Relaxed structures: amorphous Hf47Zr31Y22 oxide

A learned potential made each cell by melting and quenching, and DFT then relaxed it at 0 K.

A cell of the glass, with its volume free (Hf16O66Y8Zr11), relaxed in r2SCAN+rVV10:
101
Lattice="10.6245 0 0 0 10.6245 0 0 0 10.6245" pbc="T T T"
Hf 4.028 0.92 0.027
Hf 1.751 4.904 0.042
O 8.04 2.015 0.14
O 4.886 9.848 0.083
Zr 9.48 3.57 0.187
Hf 9.163 6.934 0.215
O 10.286 8.708 0.323
O 5.545 2.307 0.574
O 10.587 5.757 0.997
O 2.129 8.196 1.104
O 7.312 10.387 1.093
O 7.475 6.388 1.169
Hf 1.293 1.54 1.37
O 0.651 3.47 1.417
O 5.372 5.28 1.593
O 2.689 5.265 1.771
Y 3.969 7.193 1.772
O 3.326 1.231 1.959
Zr 7.159 1.897 2.03
Y 4.097 3.566 2.016
O 8.357 3.717 1.989
O 0.096 0.124 2.133
Zr 0.502 8.712 2.306
O 8.994 8.371 2.543
O 5.112 8.909 2.825
Hf 7.171 9.42 2.797
Hf 7.081 5.271 2.906
O 6.123 3.33 3.143
O 8.267 0.697 3.241
Y 0.226 4.748 3.253
O 5.708 0.87 3.389
O 2.139 9.438 3.436
O 1.289 1.997 3.462
O 6.92 7.326 3.476
Zr 3.903 10.46 3.529
O 0.627 7.144 3.729
O 8.919 5.636 3.838
Zr 10.112 0.943 4.051
O 3.665 3.499 4.213
O 3.606 6.852 4.155
O 9.797 2.947 4.482
Zr 9.003 7.504 4.534
O 10.246 9.414 4.565
O 5.782 5.442 4.664
Hf 5.39 2.443 4.91
O 7.153 9.321 4.887
O 1.56 4.602 5.042
Hf 2.069 8.08 5.035
O 3.554 1.158 5.063
Zr 5.611 7.686 5.07
O 4.022 9.135 5.239
Hf 1.87 2.509 5.388
Hf 3.524 5.219 5.444
O 7.137 3.301 5.683
O 0.734 0.898 5.789
O 8.893 0.83 5.995
O 7.427 6.933 5.972
O 10.137 7.324 6.305
O 5.771 1.077 6.39
Hf 9.024 3 6.385
O 4.773 3.757 6.457
O 2.351 6.77 6.54
Hf 6.571 5.053 6.643
Zr 10.466 9.831 6.62
Hf 7.238 10.399 6.621
O 4.827 6.4 6.667
O 1.779 9.301 6.651
O 0.378 3.235 6.881
O 8.694 4.968 7.042
Y 3.814 10.493 7.003
O 5.801 9.027 7.245
O 8.661 9.117 7.308
O 2.69 1.945 7.401
Y 0.563 5.46 7.414
O 2.741 4.691 7.528
Hf 8.46 7.183 7.794
O 8.604 2.284 8.273
Zr 3.992 3.352 8.376
O 6.621 6.398 8.396
Hf 3.624 6.64 8.356
Y 0.824 1.901 8.629
O 6.112 3.84 8.617
O 3.614 8.658 8.591
O 0.08 10.364 8.597
O 7.116 0.053 8.816
O 4.768 1.408 8.825
O 10.004 6.785 8.956
Hf 6.828 2.024 9.2
Zr 5.894 8.84 9.32
O 0.37 4.065 9.394
O 1.893 6.533 9.383
O 4.101 5.023 9.658
O 7.871 8.224 9.683
Y 1.549 8.837 9.68
O 8.288 4.971 10.006
Zr 6.241 5.478 10.247
Y 8.993 10.428 10.215
O 2.12 0.338 10.327
O 5.066 7.219 10.307
O 2.741 2.939 10.412
O 10.428 1.631 10.562

A cell of the glass, with its volume free (Hf17O68Y8Zr11), relaxed in r2SCAN+rVV10:
104
Lattice="11.0667 0 0 0 11.0667 0 0 0 11.0667" pbc="T T T"
O 2.098 0.69 0.037
O 4.841 10.461 0.035
O 8.106 3.141 0.14
O 10.411 0.609 0.191
O 10.21 4.532 0.578
Hf 9.88 2.435 0.833
Y 4.138 1.227 0.916
O 5.96 5.966 0.947
O 1.318 6.059 0.889
O 6.498 1.328 0.969
Y 3.691 5.463 1.032
O 8.493 9.209 0.952
O 0.019 9.493 1.092
Zr 6.696 10.283 1.083
Zr 1.589 8.125 1.465
Hf 1.135 0.373 1.829
O 5.885 8.537 1.796
O 0.289 2.461 2.249
O 2.421 9.807 2.231
O 8.832 1.961 2.502
Y 10.476 5.762 2.497
O 3.116 7.184 2.537
O 2.718 1.332 2.56
Zr 6.804 6.978 2.561
O 8.84 7.148 2.577
O 5.297 11.027 2.607
Zr 9.704 9.253 2.67
O 3.39 4.389 2.919
O 0.265 7.875 3.12
O 7.962 10.44 3.089
Y 4.314 9.164 3.204
Y 6.831 1.439 3.328
O 10.963 10.944 3.367
O 9.241 4.3 3.657
O 5.282 6.539 3.83
Hf 10.146 2.504 3.93
Y 3.043 2.544 4.257
Zr 3.408 5.853 4.286
O 7.052 8.273 4.293
O 5.268 2.59 4.458
O 10.878 5.873 4.732
O 0.895 1.818 4.943
O 9.832 9.331 4.892
O 9.207 1.044 5.034
Hf 7.857 9.941 5.193
O 6.509 0.347 5.304
O 4.427 8.756 5.332
O 2.107 7.06 5.361
Zr 0.137 7.753 5.421
Hf 11.013 0.059 5.531
O 7.133 5.669 5.489
O 2.39 4.355 5.569
Zr 9.118 5.201 5.6
Hf 5.935 7.387 5.822
O 3.62 1.055 5.969
O 10.028 3.387 6.032
O 1.182 9.655 6.084
O 4.377 5.971 6.216
Hf 5.47 1.77 6.303
O 7.302 3.007 6.262
O 9.462 7.157 6.429
O 6.939 8.896 6.703
Y 3.346 10.086 6.668
Y 1.029 3.164 6.878
Zr 8.74 1.747 7.067
O 8.632 10.749 7.057
Hf 6.486 4.662 7.235
Hf 2.618 6.312 7.19
O 10.964 1.214 7.311
O 4.835 3.43 7.441
O 0.651 7.305 7.547
O 8.583 5.061 7.659
O 6.238 6.571 7.856
O 6.723 1.145 8.033
O 3.176 7.986 8.109
O 5.045 10.191 8.116
Hf 7.097 10.087 8.323
O 2.318 2.226 8.471
O 2.03 4.837 8.469
Hf 9.53 7.032 8.48
O 2.479 10.397 8.772
O 8.785 2.42 8.931
Zr 1.253 8.709 8.952
O 8.606 8.811 8.952
O 10.609 5.357 9.11
O 11.048 10.314 9.067
Hf 3.716 3.577 9.189
O 6.739 4.203 9.268
Zr 1.022 0.982 9.442
Zr 8.864 4.367 9.709
Hf 4.158 9.302 9.688
O 4.346 5.477 9.833
Hf 6.199 6.35 9.932
O 5.897 8.328 9.907
O 8.245 6.311 10
O 10.726 7.96 10.011
Hf 6.92 1.95 10.054
O 4.914 2.285 10.147
O 0.14 2.807 10.123
O 7.681 10.963 10.206
Hf 0.883 4.669 10.46
Hf 9.663 9.764 10.473
O 2.481 8.393 10.645
O 2.681 3.799 10.995

A cell of the glass, with its volume free (Hf17O68Y8Zr11), relaxed in r2SCAN+rVV10:
104
Lattice="11.0323 0 0 0 11.0323 0 0 0 11.0323" pbc="T T T"
O 2.842 3.783 0.007
Hf 0.685 3.397 0.277
O 4.698 5.828 0.412
O 7.47 4.151 0.621
O 0.965 5.365 0.594
Hf 1.356 8.845 0.642
O 6.511 7.96 0.66
O 5.204 2.785 0.759
O 10.651 7.785 0.918
O 2.817 7.49 1.008
O 0.164 10.612 0.981
Hf 9.379 0.484 1.207
O 10.013 2.607 1.187
O 4.905 10.23 1.19
O 7.615 1.582 1.633
Y 8.494 7.776 1.595
O 1.552 2.049 1.661
Hf 5.722 4.714 1.667
Zr 3.554 2.397 1.849
Y 4.765 7.986 1.855
O 8.407 10.045 2.194
Hf 8.607 3.589 2.314
O 9.301 5.488 2.276
O 2.264 9.686 2.464
Hf 1.063 0.293 2.784
O 4.022 4.149 2.84
O 6.187 6.309 2.78
Y 6.229 10.985 2.862
O 10.154 0.778 3.14
O 6.71 3.666 3.24
O 4.633 1.587 3.356
O 9.472 7.979 3.582
O 6.162 8.872 3.586
Hf 10.651 6.151 3.713
O 0.808 4.475 3.937
O 1.323 7.122 3.947
O 3.895 7.415 3.954
Zr 9.323 9.987 4.133
O 9.227 3.528 4.236
O 1.801 1.39 4.261
Y 2.795 5.422 4.339
O 0.489 9.975 4.336
Zr 2.415 8.839 4.438
O 7.585 0.044 4.609
Zr 5.288 3.248 4.749
Zr 5.934 7.172 4.661
Y 0.042 2.538 5.009
O 3.779 10.081 5.264
O 5.063 5.312 5.387
O 3.342 3.349 5.634
O 10.046 5.961 5.588
O 9.809 0.522 5.709
O 7.531 6.384 5.797
Y 3.268 1.067 5.947
Hf 8.483 4.519 5.864
O 5.539 1.285 5.959
O 6.886 3.349 5.988
O 9.583 8.989 6.051
Zr 7.735 1.336 6.169
O 1.592 8.817 6.383
O 5.276 7.9 6.528
Zr 0.165 10.276 6.5
O 2.775 5.918 6.571
O 9.25 2.74 6.721
O 0.569 3.573 6.874
Hf 9.067 7.296 6.94
O 1.315 0.809 6.981
Y 5.395 10.031 7.108
Hf 2.407 4.075 7.435
Hf 4.784 6.203 7.54
O 7.5 0.108 7.678
O 8.9 5.083 7.823
Y 1.624 7.303 7.911
O 7.926 8.546 8.047
O 3.612 10.842 8.144
O 3.007 2.289 8.245
Hf 10.251 3.395 8.414
O 10.457 7.219 8.359
O 4.049 4.575 8.6
O 10.826 10.41 8.568
O 6.464 6.191 8.735
O 1.404 5.162 8.92
O 3.632 7.106 8.899
Hf 8.855 10.228 8.948
Zr 1.838 0.615 9.018
O 8.464 2.834 9.269
O 5.609 9.318 9.261
O 6.162 3.603 9.547
O 0.519 2.25 9.589
Hf 7.787 4.8 9.59
O 5.614 1.095 9.815
Hf 4.282 2.873 9.773
Hf 6.968 7.916 9.799
O 1.325 7.539 10.07
O 10.099 4.459 10.162
O 2.31 9.989 10.266
Zr 4.374 10.547 10.321
O 8.559 0.605 10.376
Zr 10.632 6.448 10.367
O 8.488 6.505 10.495
O 8.569 9.062 10.481
Zr 2.834 5.959 10.592
O 3.192 1.27 10.655
Hf 7.121 2.089 10.661

A cell of the glass, with its volume free (Hf17O68Y8Zr11), relaxed in r2SCAN+rVV10:
104
Lattice="10.9385 0 0 0 10.9385 0 0 0 10.9385" pbc="T T T"
O 7.052 8.107 0.027
O 8.58 3.148 0.117
O 9.035 0.435 0.254
O 3.135 1.601 0.518
O 0.101 5.356 0.574
O 6.15 2.226 0.81
Y 1.835 3.948 0.82
O 0.075 2.745 0.88
O 4.809 6.922 0.883
O 4.018 4.346 0.989
O 6.552 10.499 0.989
O 0.756 8.225 1.208
Zr 10.589 10.005 1.17
O 8.241 5.844 1.336
O 3.621 9.412 1.296
Hf 5.662 8.77 1.501
Zr 7.809 1.291 1.678
Hf 9.649 4.173 1.663
Y 2.69 7.228 1.85
Zr 4.351 2.38 1.852
Y 5.991 5.452 2.209
O 1.35 10.902 2.189
O 9.207 9.057 2.409
O 9.808 0.71 2.66
O 6.701 7.599 2.729
O 8.076 3.106 2.765
O 2.459 2.809 2.999
O 1.833 5.415 2.984
O 10.068 5.81 3.034
Hf 3.071 10.356 3.121
O 4.547 0.844 3.169
Zr 8.551 7.095 3.246
O 10.672 3.318 3.322
O 5.032 3.806 3.258
O 7.292 0.36 3.373
O 5.004 9.335 3.528
Hf 0.677 1.484 3.558
O 4.196 6.436 3.631
O 2.424 8.578 3.866
Zr 3.383 4.571 4.133
O 7.444 5.469 4.093
Hf 8.963 10.294 4.076
Hf 0.3 4.946 4.418
Hf 5.787 0.298 4.726
O 2.312 0.506 4.711
Hf 7.701 3.585 4.768
O 8.987 8.347 4.828
O 10.769 10.579 4.781
O 6.031 2.305 4.964
Hf 4.261 7.996 4.961
O 0.614 2.183 5.536
Y 0.738 8.621 5.485
O 1.929 4.691 5.626
O 0.006 6.554 5.629
O 9.563 4.335 5.689
O 7.504 10.411 5.693
O 8.555 1.822 5.815
O 4.418 9.966 5.828
O 4.569 4.753 5.914
O 5.839 7.546 6.147
O 2.833 7.811 6.419
O 6.914 4.007 6.642
Hf 1.911 0.954 6.699
Zr 10.078 2.673 6.826
Zr 5.057 2.961 6.772
Y 7.966 8.505 6.79
O 5.619 0.951 6.896
O 3.01 2.719 7.011
O 1.336 9.958 7.095
Zr 6.042 5.796 7.157
O 8.067 6.357 7.175
Hf 10.069 6.071 7.405
Hf 7.622 0.805 7.463
O 10.156 8.228 7.471
Hf 2.118 4.506 7.796
Hf 4.745 10.201 7.772
O 0.061 4.159 7.926
O 0.297 1.278 7.985
O 6.654 9.687 8.134
O 3.722 5.861 8.17
O 9.016 10.573 8.242
O 3.222 0.431 8.348
O 1.052 6.367 8.35
O 8.599 2.441 8.424
Hf 2.717 7.621 8.416
Zr 10.901 9.894 8.61
O 5.405 3.699 8.684
O 6.059 6.408 9.066
O 4.056 8.93 9.158
O 6.66 1.022 9.314
O 9.448 6.288 9.476
O 1.407 8.711 9.506
O 2.583 4.027 9.646
Y 10.239 1.925 10.035
Hf 6.865 2.917 9.96
Y 7.706 9.969 10.128
Zr 4.362 5.393 10.186
O 0.568 0.063 10.374
Hf 7.648 6.354 10.39
O 9.867 8.884 10.362
Zr 0.283 7.081 10.454
Y 2.759 10.646 10.474
O 2.509 6.561 10.61
O 6.367 4.779 10.879

A cell of the glass, with its volume free (Hf16O66Y8Zr11), relaxed in r2SCAN+rVV10:
101
Lattice="10.912 0 0 0 10.912 0 0 0 10.912" pbc="T T T"
Hf 0.825 7.052 0.08
O 7.546 5.384 0.253
O 4.667 5.735 0.282
O 10.021 5.829 0.523
O 2.828 3.033 0.894
Hf 6.632 9.712 1.049
O 2.351 0.311 1.063
O 1.615 5.501 1.168
O 5.232 3.181 1.341
O 5.492 0.619 1.432
O 8.051 0.288 1.492
O 9.162 2.997 1.513
O 0.546 8.472 1.58
O 4.627 9.036 1.615
Y 10.243 1.097 1.704
Zr 6.999 2.101 1.827
Hf 0.138 4.268 1.821
Hf 3.818 1.584 2.032
Y 3.582 4.95 2.016
O 6.847 7.853 1.962
Zr 2.613 9.351 2.067
O 0.782 2.626 2.734
Y 7.792 5.783 2.704
O 3.2 7.306 2.68
O 7.164 3.723 3.098
O 9.875 5.043 3.169
Hf 5.22 7.856 3.192
O 10.335 10.612 3.293
Hf 10.537 8.602 3.423
O 3.382 10.907 3.371
O 5.312 5.811 3.473
O 3.784 2.954 3.617
O 8.875 7.53 3.82
O 6.401 1.483 3.938
O 1.665 9.037 3.873
O 0.488 6.884 4.038
O 2.472 5.085 4.057
O 6.357 9.289 4.225
O 9.233 2.024 4.367
Y 1.639 2.97 4.711
Hf 2.334 7.078 4.733
O 4.05 8.449 4.804
Hf 4.431 4.494 4.93
Zr 7.563 3.003 4.956
O 8.204 5.056 5.081
Hf 10.165 5.7 5.098
Zr 10.007 0.427 5.237
Hf 6.097 0.089 5.315
O 1.251 0.859 5.339
Zr 2.577 10.284 5.262
O 10.351 9.2 5.477
Y 8.096 8.517 5.671
O 8.091 10.772 5.657
O 10.842 3.93 5.791
O 6.009 4.176 6.002
O 3.775 6.133 6.013
O 4.146 0.27 6.138
O 6.436 6.94 6.06
O 3.173 3.587 6.342
O 1.155 6.262 6.481
O 2.335 8.627 6.499
O 9.289 6.765 6.616
Hf 4.8 7.893 6.628
O 6.305 1.637 6.741
O 8.306 3.373 6.959
O 6.099 9.426 7.044
Zr 7.51 5.469 7.107
O 10.28 1.356 7.16
Y 0.161 8.141 7.449
Y 4.078 2.001 7.557
Hf 10.24 3.431 7.663
Zr 2.637 5.505 7.786
O 9.076 9.388 7.905
O 1.159 4.009 8.316
O 4.291 7.011 8.308
O 0.709 10.102 8.42
Hf 7.177 2.245 8.468
O 7.377 7.168 8.576
Hf 9.798 0.214 8.741
O 6.657 4.353 8.68
O 9.291 5.024 8.795
Zr 7.165 9.297 8.798
O 7.728 0.336 9.029
O 3.628 4.121 9.141
O 2.449 1.406 9.188
O 9.273 2.34 9.183
O 5.324 2.157 9.253
O 2.022 6.516 9.439
O 10.439 7.622 9.581
Hf 2.024 3.189 10.015
Hf 8.638 6.863 10.119
Zr 1.697 10.628 10.071
O 5.631 9.379 10.15
Y 4.209 7.634 10.349
Zr 5.51 4.052 10.35
O 10.765 0.318 10.575
Zr 8.963 3.879 10.58
O 7.244 2.757 10.702
O 8.076 8.746 10.67
O 0.17 3.378 10.832
O 2.366 8.787 10.798

A cell of the glass, with its volume free (Hf17O68Y8Zr11), relaxed in r2SCAN+rVV10:
104
Lattice="10.9253 0 0 0 10.9253 0 0 0 10.9253" pbc="T T T"
O 1.642 8.629 0.085
Zr 6.312 6.086 0.159
Hf 9.827 6.097 0.244
O 1.409 2.738 0.374
Y 6.822 10.364 0.358
Zr 10.341 2.375 0.639
O 3.284 4.474 0.654
O 4.737 9.642 0.672
Hf 3.39 2.499 0.845
O 0.91 5.973 0.772
O 6.754 8.071 0.752
O 0.145 0.201 0.94
O 8.45 1.603 1.007
O 5.503 1.714 1.106
O 6.981 4.328 1.215
O 9.677 4.192 1.259
O 10.399 8.275 1.454
O 3.437 7.566 1.673
O 2.969 0.802 1.971
O 8.699 6.482 1.968
Hf 1.406 7.601 1.979
O 5.608 6.247 2.069
O 8.097 10.163 2.199
Hf 5.334 8.253 2.32
Zr 1.186 0.145 2.727
O 10.791 2.004 2.68
Zr 8.332 4.544 2.828
Y 3.745 5.344 2.804
O 3.86 3.051 2.862
Zr 4.836 1.282 2.988
Zr 8.919 8.34 2.995
Hf 8.953 0.863 3.105
O 1.818 9.224 3.167
O 5.257 10.168 3.185
O 7.913 2.635 3.507
O 1.884 6.47 3.533
O 10.317 10.308 3.659
O 6.96 8.291 3.849
O 10.132 4.505 4.032
O 4.543 7.453 4.136
O 5.19 4.904 4.409
O 1.675 1.174 4.482
O 7.776 5.606 4.49
Hf 0.437 2.983 4.598
O 9.753 7.564 4.595
O 5.81 1.285 4.672
O 8.063 10.918 4.866
O 9.902 1.735 5.023
Y 2.592 8.041 4.969
Hf 6.229 10.091 4.974
Hf 6.166 6.657 5.126
O 2.375 4.088 5.292
Y 7.683 2.199 5.713
Zr 9.587 5.787 5.708
O 4.079 9.919 5.699
Hf 4.408 3.892 5.913
Y 10.242 10.626 5.98
Zr 2.629 0.391 6.162
O 3.83 1.985 6.32
O 1.346 9.451 6.295
O 0.038 3.867 6.418
O 6.05 8.444 6.351
O 2.928 6.688 6.676
O 5.53 5.611 6.777
O 8.632 4.042 6.86
O 0.241 6.454 6.881
O 6.278 0.21 7.041
O 6.15 3.222 6.991
O 8.123 6.455 7.021
Zr 1.681 4.914 7.076
O 0.974 1.134 7.164
O 8.999 1.406 7.43
O 8.939 9.533 7.39
Hf 4.96 9.581 7.673
O 3.638 4.297 7.782
O 3.484 0.086 8.104
Hf 7.149 4.793 8.095
Y 1.176 8.061 8.139
Hf 10.027 3.134 8.224
Y 4.894 1.966 8.337
Zr 4.234 6.236 8.342
Hf 7.91 0.037 8.369
O 1.321 3.365 8.579
O 3.609 8.343 8.614
Y 8.104 7.861 8.678
O 6.211 6.616 8.88
O 2.086 6.058 8.985
O 6.431 9.439 9.044
Hf 1.528 1.193 9.067
O 0.843 10.174 9.147
O 8.3 3.351 9.323
O 6.603 1.123 9.635
O 10.522 1.671 9.621
O 5.83 4.054 9.662
O 10.248 7.696 9.68
O 10.537 4.608 9.817
O 3.347 1.872 9.871
O 8.16 5.956 10.047
O 8.737 10.077 10.08
Hf 1.627 4.65 10.337
O 4.361 6.577 10.419
Hf 3.567 8.393 10.706
Hf 10.609 9.543 10.675
Zr 7.043 2.804 10.847
